Relaxed surfaces of Ba2SiO4 (Pnma)

Miller indices refer to the conventional cell with roughly a = 7.6 Å, b = 5.8 Å, c = 10.3 Å. A slab's termination, or an adsorbate's site, needn't be the most stable one. Unless it was free, the lattice is the bulk crystal's, which may come from another functional.

A (001) slab (8 Ba, 16 O and 4 Si atoms), relaxed in r2SCAN:
28
Lattice="5.8022 0 0 0 7.5214 0 0 0 24.9142" pbc="T T F"
Ba 4.352 7.152 8.014
O 0.096 5.2 8.557
O 2.805 5.2 8.557
O 4.352 1.997 8.969
Ba 1.451 2.708 9.029
O 1.451 7.498 8.959
Si 1.451 5.871 9.16
Si 4.352 1.686 10.573
O 4.352 0.07 10.843
Ba 4.352 4.927 10.846
O 1.451 5.399 10.754
O 3.019 2.382 11.245
O 5.684 2.382 11.245
Ba 1.451 0.183 11.898
Ba 1.451 3.944 13.016
O 3.019 6.142 13.67
O 5.684 6.142 13.67
Ba 4.352 1.167 14.068
O 4.352 3.831 14.071
O 1.451 1.638 14.161
Si 4.352 5.447 14.341
Si 1.451 2.11 15.754
O 4.352 5.758 15.945
Ba 1.451 6.469 15.886
O 1.451 3.738 15.955
O 0.096 1.439 16.357
O 2.805 1.439 16.357
Ba 4.352 3.391 16.901

A (210) slab (32 Ba, 64 O and 16 Si atoms), relaxed in r2SCAN:
112
Lattice="10.2574 0 0 0 13.8287 0 0 0 29.0247" pbc="T T F"
O 8.175 5.432 8.242
O 7.211 12.347 8.242
O 0.423 6.712 8.792
O 4.706 13.627 8.792
Ba 8.509 3.065 8.978
Ba 6.877 9.979 8.978
Si 9.168 6.298 9.209
Si 6.218 13.212 9.209
O 1.053 2.889 9.271
O 4.075 9.803 9.271
O 7.065 0.754 9.564
O 8.321 7.669 9.564
Ba 6.058 6.151 9.723
Ba 9.328 13.065 9.723
Ba 4.116 1.956 9.977
Ba 1.013 8.87 9.977
O 1.583 0.432 10.336
O 3.545 7.346 10.336
Si 0.907 1.909 10.545
Ba 1.819 5.235 10.48
Si 4.222 8.823 10.545
Ba 3.31 12.149 10.48
O 9.329 5.355 10.586
O 6.057 12.27 10.586
O 9.58 1.65 10.941
O 6.633 3.491 10.878
O 5.806 8.564 10.941
O 8.753 10.405 10.878
O 4.332 4.447 11.686
O 0.796 11.362 11.686
O 1.562 2.639 11.854
O 3.567 9.553 11.854
O 4.347 0.81 12.191
Ba 7.143 0.961 12.155
Si 5.897 4.211 12.152
O 0.781 7.724 12.191
Ba 8.243 7.875 12.155
Si 9.49 11.125 12.152
O 6.524 5.709 12.409
O 8.862 12.623 12.409
Ba 9.424 3.918 12.744
Ba 5.962 10.833 12.744
Ba 0.962 0.13 13.182
Ba 4.167 7.044 13.182
O 1.563 5.393 13.254
O 3.565 12.307 13.254
O 6.046 3.333 13.523
Si 0.788 6.805 13.536
O 9.34 10.248 13.523
Si 4.341 13.72 13.536
Ba 3.175 3.259 13.801
Ba 1.953 10.173 13.801
O 9.524 6.43 14.04
O 5.862 13.344 14.04
O 8.738 1.351 14.27
O 6.648 8.265 14.27
O 3.61 0.695 14.754
O 1.519 7.609 14.754
O 0.734 2.53 14.984
O 4.395 9.444 14.984
Ba 7.082 5.701 15.224
Ba 8.304 12.616 15.224
Si 9.47 2.155 15.489
O 4.211 5.626 15.502
Si 5.917 9.069 15.489
O 0.918 12.541 15.502
Ba 6.09 1.915 15.843
O 8.694 3.567 15.771
Ba 9.296 8.83 15.843
O 6.692 10.481 15.771
Ba 0.833 5.042 16.281
Ba 4.295 11.956 16.281
O 3.733 3.251 16.616
O 1.395 10.166 16.616
O 9.476 1.236 16.833
O 5.91 8.15 16.833
Ba 2.014 1.085 16.87
Si 4.361 4.749 16.873
Ba 3.114 7.999 16.87
Si 0.768 11.663 16.873
O 8.696 6.321 17.171
O 6.69 13.235 17.171
O 5.925 4.513 17.338
O 9.461 11.427 17.338
O 4.451 0.395 18.083
O 3.624 5.469 18.147
O 0.678 7.31 18.083
O 1.505 12.383 18.147
O 0.928 3.605 18.439
O 4.201 10.519 18.439
Si 6.035 0.136 18.48
Ba 8.439 3.725 18.545
Si 9.351 7.051 18.48
Ba 6.947 10.64 18.545
O 6.712 1.613 18.689
O 8.674 8.528 18.689
Ba 9.244 0.09 19.047
Ba 6.142 7.004 19.047
Ba 4.199 2.809 19.302
Ba 0.93 9.723 19.302
O 1.936 1.291 19.46
O 3.193 8.205 19.46
Si 1.089 2.662 19.816
O 9.204 6.071 19.753
Si 4.04 9.576 19.816
O 6.182 12.985 19.753
Ba 1.748 5.895 20.046
Ba 3.381 12.809 20.046
O 9.834 2.247 20.233
O 5.552 9.162 20.233
O 2.082 3.528 20.782
O 3.046 10.442 20.782

A (111) slab (24 Ba, 48 O and 12 Si atoms), relaxed in r2SCAN with the first 32 atoms held:
84
Lattice="9.4993 0 0 3.5439 11.2392 0 0 0 28.4159" pbc="T T F"
Ba 2.709 3.211 11.914
Ba 8.367 1.897 12.093
Ba 8.22 11.22 12.13
Ba 4.379 9.906 12.309
O 11.147 10.378 12.371
Ba 11.198 7.182 12.839
O 10.055 4.544 12.85
O 7.476 5.281 12.856
O 0.954 1.234 13.56
O 4.626 7.563 13.628
O 3.814 5.061 13.676
Si 8.766 4.917 13.783
Ba 7.356 7.924 13.938
Si 10.799 10.454 13.967
O 3.534 1.729 14.107
O 6.252 10.471 14.145
O 6.792 0.769 14.271
O 9.509 9.51 14.309
Si 2.244 0.785 14.449
Ba 5.687 3.315 14.478
Si 4.278 6.322 14.633
O 9.229 6.178 14.739
O 8.418 3.676 14.788
O 12.089 10.005 14.856
Ba 1.845 4.057 15.577
O 5.567 5.958 15.56
O 2.988 6.696 15.566
O 1.896 0.861 16.044
Ba 8.665 1.333 16.107
Ba 4.823 0.019 16.286
Ba 4.677 9.343 16.323
Ba 10.334 8.028 16.502
O 1.989 1.281 8.049
Ba 2.634 3.963 8.265
Ba 4.341 0.525 8.356
O 4.027 6.486 8.595
O 10.881 7.117 8.851
Ba 5.272 8.723 8.886
O 4.636 3.003 9.254
O 8.194 9.52 9.453
Si 1.395 1.106 9.58
Si 2.771 6.793 9.586
O 7.23 7.018 9.673
Ba 10.873 9.761 9.812
O 3.854 11.127 9.774
O 6.259 1.038 10.034
O 0.87 2.601 10.053
O 7.135 3.627 10.156
Si 5.879 2.626 10.265
Ba 9.122 5.26 10.256
O 2.717 0.719 10.511
O 2.552 5.458 10.537
Si 7.847 8.288 10.487
O 3.272 8.038 10.566
Ba 5.46 5.717 11.259
O 9.14 7.92 11.401
O 6.597 8.804 11.421
O 5.353 2.727 11.824
O 7.691 8.513 16.591
O 6.446 2.435 16.994
O 3.904 3.319 17.015
Ba 7.583 5.522 17.157
Si 5.197 2.951 17.929
O 9.771 3.201 17.85
O 10.491 5.781 17.879
O 10.326 10.52 17.905
Ba 3.921 5.979 18.16
Si 7.165 8.613 18.151
O 5.908 7.612 18.26
O 12.174 8.638 18.363
O 6.784 10.201 18.382
O 9.189 0.112 18.642
Ba 2.171 1.478 18.604
O 5.813 4.221 18.743
Si 10.272 4.446 18.83
Si 11.649 10.133 18.836
O 4.849 1.719 18.963
O 8.407 8.236 19.162
Ba 7.771 2.516 19.53
O 2.162 4.122 19.565
O 9.016 4.753 19.821
Ba 8.702 10.714 20.06
Ba 10.409 7.276 20.151
O 11.055 9.958 20.367

A (011) slab (24 Ba, 48 O and 12 Si atoms), relaxed in r2SCAN with the first 32 atoms held:
84
Lattice="7.5214 0 0 0 11.7847 0 0 0 30.3877" pbc="T T F"
Ba 0.065 1.02 12.387
Ba 3.696 6.913 12.387
Ba 3.826 2.015 12.95
Ba 7.457 7.908 12.95
O 1.451 5.748 13.521
O 2.31 11.64 13.521
O 1.46 3.117 13.573
O 2.301 9.009 13.573
Si 2.046 4.459 14.332
Si 1.715 10.351 14.332
O 3.675 4.5 14.355
Ba 6.31 4.504 14.358
O 0.086 10.392 14.355
Ba 4.972 10.396 14.358
O 6.071 1.644 14.533
O 5.212 7.536 14.533
O 1.451 4.427 15.855
O 2.31 10.32 15.855
Ba 1.211 1.567 16.03
O 3.847 1.572 16.032
Ba 2.549 7.46 16.03
O 7.435 7.464 16.032
Si 5.476 1.612 16.055
Si 5.806 7.505 16.055
O 6.061 2.954 16.814
O 5.221 8.847 16.814
O 6.071 0.324 16.867
O 5.212 6.216 16.867
Ba 3.696 4.056 17.438
Ba 0.065 9.948 17.438
Ba 7.457 5.051 18
Ba 3.826 10.943 18
Ba 3.455 4.855 7.986
Ba 0.306 10.748 7.986
O 2.63 2.633 8.519
O 1.131 8.526 8.519
O 1.306 5.891 8.79
O 2.455 11.783 8.79
O 0.202 1.401 9.085
O 3.558 7.293 9.085
Si 1.832 1.434 9.286
O 5.65 4.544 9.292
Si 1.929 7.326 9.286
O 5.633 10.436 9.292
Ba 5.086 1.456 9.39
Ba 6.196 7.349 9.39
O 2.192 1.575 10.883
Ba 1.106 4.34 10.905
Si 5.321 4.466 10.889
O 1.569 7.467 10.883
Ba 2.655 10.232 10.905
Si 5.961 10.358 10.889
O 3.711 4.51 11.104
O 0.049 10.403 11.104
O 5.956 3.101 11.555
O 6.068 5.745 11.637
O 5.326 8.993 11.555
O 5.214 11.637 11.637
O 1.454 0.327 18.751
O 1.565 2.971 18.832
O 2.307 6.219 18.751
O 2.196 8.863 18.832
O 3.81 1.561 19.284
O 7.472 7.453 19.284
Si 2.2 1.606 19.499
Ba 6.416 1.732 19.483
O 5.33 4.496 19.505
Si 1.561 7.498 19.499
Ba 4.867 7.624 19.483
O 5.953 10.389 19.505
Ba 2.436 4.615 20.997
Ba 1.325 10.507 20.997
O 1.872 1.527 21.096
Si 5.69 4.637 21.102
O 1.889 7.42 21.096
Si 5.592 10.53 21.102
O 7.319 4.671 21.302
O 3.963 10.563 21.302
O 6.216 0.181 21.598
O 5.067 6.073 21.598
O 4.892 3.438 21.869
O 6.391 9.33 21.869
Ba 4.067 1.216 22.402
Ba 7.215 7.108 22.402

A (010) slab (16 Ba, 32 O and 8 Si atoms), relaxed in r2SCAN:
56
Lattice="7.5214 0 0 0 10.2574 0 0 0 27.1847" pbc="T T F"
O 1.167 6.631 8.104
O 4.927 8.755 8.104
Ba 6.168 6.599 8.957
Ba 2.407 8.787 8.957
O 3.562 5.878 9.183
O 7.322 9.508 9.183
Si 1.919 5.79 9.26
Si 5.679 9.596 9.26
O 5.211 0.905 9.382
O 1.45 4.224 9.382
Ba 0.063 1.958 9.461
Ba 3.824 3.17 9.461
O 2.306 1.495 10.722
O 6.066 3.634 10.722
O 1.476 6.562 10.671
O 5.237 8.824 10.671
Si 1.724 0.783 12.079
O 0.093 0.879 12.076
O 3.854 4.25 12.076
Si 5.485 4.346 12.079
O 6.035 5.892 12.124
O 2.274 9.494 12.124
Ba 4.933 0.803 12.169
Ba 1.172 4.326 12.169
Ba 3.683 7.136 12.171
Ba 7.443 8.25 12.171
O 2.331 1.527 13.405
O 6.092 3.602 13.405
O 1.43 6.656 13.78
O 5.19 8.73 13.78
Ba 0.078 2.007 15.014
Ba 3.839 3.122 15.014
Ba 6.35 5.931 15.016
Ba 2.589 9.455 15.016
O 5.247 0.763 15.061
O 1.487 4.366 15.061
Si 2.037 5.911 15.106
O 3.667 6.008 15.109
O 7.428 9.378 15.109
Si 5.797 9.475 15.106
O 2.285 1.433 16.513
O 6.045 3.695 16.513
O 1.455 6.623 16.463
O 5.216 8.763 16.463
Ba 3.697 7.087 17.724
Ba 7.458 8.299 17.724
O 6.071 6.033 17.803
O 2.311 9.353 17.803
Si 1.842 0.662 17.925
Si 5.603 4.467 17.925
O 0.199 0.75 18.002
O 3.96 4.379 18.002
Ba 5.114 1.47 18.227
Ba 1.354 3.659 18.227
O 2.594 1.502 19.081
O 6.355 3.626 19.081

A (102) slab (24 Ba, 48 O and 12 Si atoms), relaxed in r2SCAN:
84
Lattice="5.8022 0 0 0 18.2072 0 0 0 28.5788" pbc="T T F"
Ba 4.352 16.29 8.049
O 1.451 16.659 8.042
O 4.352 7.868 8.408
Ba 1.451 0.957 8.62
Ba 1.451 8.621 8.883
O 4.352 0.37 9.156
O 4.352 5.158 9.236
Si 4.352 6.748 9.566
Si 1.451 16.088 9.6
Ba 1.451 4.77 9.711
O 0.108 10.878 9.808
O 2.793 10.878 9.808
O 0.067 15.255 9.852
O 2.834 15.255 9.852
O 2.956 2.459 10.1
O 5.748 2.459 10.1
Si 4.352 1.619 10.259
Ba 4.352 12.914 10.415
O 2.987 7.005 10.505
O 5.717 7.005 10.505
O 1.451 17.41 10.595
Si 1.451 11.057 10.705
Ba 4.352 9.374 11.457
O 1.451 12.42 11.59
O 1.451 9.707 11.684
Ba 4.352 16.717 11.675
O 4.352 1.087 11.815
Ba 4.352 4.488 12.004
Ba 1.451 1.341 12.26
O 1.451 4.628 12.286
Ba 1.451 7.262 12.763
O 4.352 14.241 12.761
Ba 1.451 14.575 12.898
O 4.352 11.535 13.056
O 4.352 6.627 13.661
Si 4.352 12.97 13.808
O 0.12 17.069 13.823
O 2.782 17.069 13.823
Si 1.451 4.122 13.868
O 0.108 3.207 14.034
O 2.793 3.207 14.034
Ba 1.451 10.932 13.969
O 3.009 8.786 14.545
O 5.694 8.786 14.545
Ba 4.352 1.061 14.609
Si 4.352 7.871 14.711
O 3.021 13.131 14.755
O 5.683 13.131 14.755
Si 1.451 17.23 14.771
O 1.451 5.366 14.918
O 1.451 0.458 15.523
Ba 4.352 15.625 15.681
Ba 4.352 4.731 15.816
O 1.451 15.959 15.818
O 4.352 7.365 16.293
Ba 4.352 10.652 16.318
Ba 1.451 7.505 16.575
O 1.451 10.906 16.763
O 4.352 2.286 16.895
Ba 1.451 13.483 16.903
O 4.352 17.78 16.989
Ba 1.451 2.619 17.122
Si 4.352 0.936 17.873
O 4.352 12.79 17.984
O 0.086 4.988 18.074
O 2.815 4.988 18.074
Ba 1.451 17.286 18.164
Si 1.451 10.374 18.32
O 0.055 9.534 18.479
O 2.847 9.534 18.479
O 2.968 14.945 18.727
O 5.735 14.945 18.727
O 3.009 1.115 18.771
O 5.694 1.115 18.771
Ba 4.352 7.223 18.868
Si 1.451 5.245 19.013
Si 4.352 14.112 18.979
O 1.451 6.835 19.343
O 1.451 11.623 19.422
Ba 4.352 3.372 19.696
Ba 4.352 11.036 19.959
O 1.451 4.125 20.171
O 4.352 13.541 20.536
Ba 1.451 13.91 20.529

A (101) slab (16 Ba, 32 O and 8 Si atoms), relaxed in r2SCAN with the first 24 atoms held:
56
Lattice="5.8022 0 0 0 12.7195 0 0 0 27.4087" pbc="T T F"
Si 4.352 8.031 11.573
O 3.011 8.965 11.626
O 5.692 8.965 11.626
Ba 4.352 4.714 11.798
Ba 1.451 11.151 11.902
O 4.352 1.947 12.097
Ba 1.451 2.206 12.215
Si 4.352 0.357 12.536
O 4.352 7.134 12.957
Ba 1.451 7.169 13.24
O 3.011 0.127 13.443
O 5.692 0.127 13.443
O 0.11 4.321 13.966
O 2.791 4.321 13.966
Ba 4.352 9.999 14.169
O 1.451 10.033 14.452
Si 1.451 4.09 14.872
Ba 4.352 2.241 15.194
O 1.451 2.501 15.312
Ba 4.352 6.016 15.506
Ba 1.451 12.453 15.611
O 0.11 8.202 15.783
O 2.791 8.202 15.783
Si 1.451 9.136 15.836
O 0.045 12.613 8.12
O 2.857 12.613 8.12
Ba 4.352 5.471 8.236
O 1.451 5.867 8.396
Si 1.451 12.367 8.875
Ba 4.352 10.793 9.034
O 1.451 10.726 9.292
Ba 4.352 1.586 9.367
O 0.07 3.953 9.646
O 2.831 3.953 9.646
Si 1.451 4.833 9.684
Ba 1.451 8.132 9.682
O 4.352 7.194 10.144
O 1.451 0.556 10.266
O 1.451 5.718 11.078
O 4.352 12.061 11.264
O 1.451 5.106 16.145
O 4.352 11.449 16.33
O 4.352 3.892 17.142
O 1.451 9.973 17.264
Ba 4.352 9.036 17.727
Si 4.352 12.334 17.724
O 2.971 0.495 17.763
O 5.732 0.495 17.763
Ba 1.451 2.862 18.042
O 4.352 6.441 18.116
Ba 1.451 6.374 18.375
Si 4.352 4.801 18.534
O 4.352 11.3 19.013
Ba 1.451 11.696 19.173
O 2.946 4.554 19.289
O 5.758 4.554 19.289

A (312) slab (40 Ba, 80 O and 20 Si atoms), relaxed in r2SCAN with the first 58 atoms held:
140
Lattice="13.9804 0 0 -2.7097 15.249 0 0 0 27.5983" pbc="T T F"
O 2.443 8.65 11.645
O 12.307 0.317 11.754
Si 10.861 1.097 11.894
Ba -1.865 14.394 11.936
O 2.559 13.826 11.995
Ba 5.195 14.406 12.045
O 9.296 5.44 12.1
O 11.207 2.665 12.203
O 2.247 3.697 12.325
Si 1.152 13.041 12.277
Ba 1.003 6.28 12.544
O 8.186 7.786 12.534
O 11.73 11.356 12.505
Ba 4.282 1.205 12.614
O 4.832 11.373 12.649
O 4.8 8 12.849
Ba 8.06 2.919 12.884
O 11.883 8.017 12.994
O 1.446 11.587 12.965
Ba 8.629 13.093 12.955
O 10.095 0.427 13.174
Si 8.48 6.332 13.221
O 1.134 1.459 13.295
O 0.336 13.933 13.399
Ba 4.437 4.967 13.454
O 7.073 5.548 13.504
Si 1.481 3.027 13.604
Ba 11.497 4.98 13.563
O 0.035 3.807 13.745
O 7.189 10.723 13.854
Ba 9.707 9.55 14.036
Si 5.743 11.503 13.994
O 0.151 8.982 14.094
Ba 2.787 9.563 14.144
O 6.888 0.597 14.199
O 6.09 13.071 14.303
Si -1.256 8.198 14.377
O 11.11 14.103 14.425
Ba 12.575 1.437 14.643
O 5.778 2.943 14.633
O 9.322 6.513 14.605
O 2.424 6.529 14.749
Ba -0.836 11.611 14.714
O 2.392 3.157 14.949
Ba 2.943 13.325 14.984
O 9.475 3.174 15.094
O -0.962 6.744 15.065
Ba 6.221 8.25 15.055
Si 6.072 1.489 15.321
O 4.977 10.833 15.273
O 9.997 11.865 15.395
O 11.909 9.09 15.499
Ba 2.029 0.124 15.554
O 4.665 0.704 15.604
Ba 9.089 0.136 15.662
Si 10.344 13.432 15.704
O 8.897 14.212 15.845
O 4.781 5.88 15.953
O 0.016 14.9 8.137
O 6.942 13.799 8.182
Ba 8.33 0.787 8.586
O 5.905 2.012 8.734
O 1.575 2.195 8.777
Ba -1.253 12.726 8.815
O 11.796 5.884 9.012
Si 1.897 0.661 9.129
O 5.817 11.367 9.204
Si 6.191 12.927 9.337
Ba 9.15 14.403 9.364
Ba 2.201 14.859 9.419
O -2.238 15.11 9.416
Ba 2.918 4.173 9.581
O 0.525 5.072 9.599
O 4.738 13.749 9.563
O 7.727 3.582 9.999
Si -0.843 5.877 9.951
O 11.847 10.367 10.023
Si 6.342 2.698 10.135
Ba 10.334 4.08 10.114
O 4.824 8.616 10.317
Ba 3.614 11.049 10.438
O 10.045 1.057 10.465
O -0.536 7.4 10.473
O 10.601 12.657 10.483
O 2.778 0.687 10.555
Ba 10.844 7.903 10.666
O 7.13 13.068 10.722
Ba 6.432 6.071 10.785
O 0.39 12.76 10.835
Ba -0.11 2.714 10.903
O 5.269 3.678 10.906
O 6.628 1.401 11.132
Si 10.905 11.171 11.1
O 3.736 6.297 11.151
Ba 6.944 10.008 11.233
O 12.59 5.022 11.277
O 9.534 10.347 11.39
Si 3.912 7.902 11.465
Ba -0.046 9.75 11.478
Ba 7.27 4.78 16.121
Si 3.312 6.628 16.133
O 11.67 4.183 16.208
O 8.615 9.508 16.321
Ba 0.281 4.522 16.365
O 3.488 8.233 16.448
Si 10.3 3.359 16.498
O 0.597 13.129 16.466
O 1.955 10.852 16.693
Ba 7.334 11.816 16.696
O 6.834 1.77 16.764
Ba 0.792 8.459 16.814
O 0.094 1.462 16.877
Ba 10.361 6.627 16.932
O 4.446 13.843 17.043
O 10.603 1.873 17.116
O 7.76 7.13 17.125
O 11.16 13.473 17.133
Ba 3.61 3.481 17.16
O 2.4 5.914 17.281
Ba 10.87 10.45 17.484
Si 0.882 11.832 17.463
O 9.358 4.163 17.576
Si 8.067 8.653 17.647
O -0.503 10.948 17.599
O 2.486 0.781 18.035
O 6.699 9.458 18
Ba 4.306 10.357 18.017
Ba 12.055 0.127 18.234
O 6.752 14.669 18.183
Ba 2.313 14.92 18.179
Si 1.033 1.603 18.261
O 1.407 3.163 18.395
Si 5.327 13.869 18.469
O 9.408 8.646 18.587
Ba 8.477 1.803 18.783
O 5.649 12.335 18.822
O 1.319 12.518 18.864
Ba -1.106 13.743 19.012
O 0.282 0.73 19.416
O 4.498 14.878 19.461
